Relaxed structures from a DFT study of the gas-phase ligand exchange RuOF4 + AlCl3 → RuOClF3 + AlCl2F

They can include metastable forms and fragments. Learned potentials proposed many of the starting structures.

A free molecule (4 F, 1 O and 1 Ru atoms, singlet), relaxed in ωB97X-D3(BJ):
6
pbc="F F F"
Ru 0.138 0.019 0.074
F 0.008 1.189 -1.326
F -1.127 1.11 0.818
F -0.838 -1.3 0.883
F 0.296 -1.221 -1.263
O 1.523 0.204 0.814

A free molecule (4 F, 1 O and 1 Ru atoms, triplet), relaxed in ωB97X-D3(BJ):
6
pbc="F F F"
Ru -0.003 -0.004 -0.008
F 1.699 -0.458 0.346
F -1.245 0.993 0.825
F -0.543 -1.44 1.031
F 0.636 1.552 -0.788
O -0.544 -0.642 -1.406

A free molecule (1 Cl, 3 F, 1 O and 1 Ru atoms, singlet), relaxed in ωB97X-D3(BJ):
6
pbc="F F F"
Ru 0.117 -0.043 0.134
Cl 0.349 1.404 -1.51
F -1.052 1.192 0.844
F -1.178 -1.206 0.7
F 0.325 -1.322 -1.176
O 1.438 -0.023 1.008

The products' complex (1 Al, 3 Cl, 4 F, 1 O and 1 Ru atoms, singlet), relaxed in ωB97X-D3(BJ):
10
pbc="F F F"
Ru -1.211 0.372 -0.366
F -0.609 -0.295 -1.975
F 0.664 1.123 -0.021
F 0.166 -1.213 0.164
F -2.618 -0.746 -0.625
O -1.743 1.832 -0.653
Al 1.663 -0.322 0.388
Cl 2.236 -0.236 2.382
Cl 3.06 -0.678 -1.103
Cl -1.606 0.163 1.81

An intermediate (1 Al, 3 Cl, 4 F, 1 O and 1 Ru atoms, singlet), relaxed in ωB97X-D3(BJ):
10
pbc="F F F"
Ru -0.984 -0.368 -0.957
F -0.413 1.242 -1.641
F 1.131 -0.222 -0.253
F -0.688 -1.994 -0.145
F -0.153 -1.105 -2.398
O -2.542 -0.358 -1.221
Al 1.2 0.511 1.3
Cl 1.662 -0.792 2.845
Cl 1.913 2.458 1.301
Cl -1.124 0.627 1.169

The reactants' complex (1 Al, 3 Cl, 4 F, 1 O and 1 Ru atoms, singlet), relaxed in ωB97X-D3(BJ):
10
pbc="F F F"
Ru 0.551 0.997 0.832
F 0.054 0.577 2.513
F 1.472 2.373 1.608
F 0.057 -0.862 0.456
F 2.155 0.524 0.169
O -0.519 1.755 -0.039
Al -0.8 -1.342 -1.137
Cl -2.632 -0.361 -0.754
Cl 0.41 -0.243 -2.473
Cl -0.75 -3.419 -1.175
